Relaxed crystal structures

TiS2 (Fd-3m), relaxed in r2SCAN:
{"group": "Fd-3m", "origin": 2, "cell": {"a": 9.813}, "sites": [["Ti", "16c", 0, 0, 0], ["S", "32e", 0.2473, 0.2473, 0.2473]]}

HfSe2 (Fd-3m), relaxed in r2SCAN:
{"group": "Fd-3m", "origin": 2, "cell": {"a": 10.769}, "sites": [["Hf", "16c", 0, 0, 0], ["Se", "32e", 0.2487, 0.2487, 0.2487]]}

HfTe2 (Fd-3m), relaxed in r2SCAN:
{"group": "Fd-3m", "origin": 2, "cell": {"a": 11.541}, "sites": [["Hf", "16c", 0, 0, 0], ["Te", "32e", 0.251, 0.251, 0.251]]}

ZrTe2 (Fd-3m), relaxed in r2SCAN:
{"group": "Fd-3m", "origin": 2, "cell": {"a": 11.594}, "sites": [["Zr", "16c", 0, 0, 0], ["Te", "32e", 0.2516, 0.2516, 0.2516]]}

ZrS2 (Fd-3m), relaxed in r2SCAN:
{"group": "Fd-3m", "origin": 2, "cell": {"a": 10.466}, "sites": [["Zr", "16c", 0, 0, 0], ["S", "32e", 0.2456, 0.2456, 0.2456]]}

TiSe2 (Fd-3m), relaxed in r2SCAN:
{"group": "Fd-3m", "origin": 2, "cell": {"a": 10.273}, "sites": [["Ti", "16c", 0, 0, 0], ["Se", "32e", 0.2492, 0.2492, 0.2492]]}

ZrSe2 (Fd-3m), relaxed in r2SCAN:
{"group": "Fd-3m", "origin": 2, "cell": {"a": 10.856}, "sites": [["Zr", "16c", 0, 0, 0], ["Se", "32e", 0.2487, 0.2487, 0.2487]]}
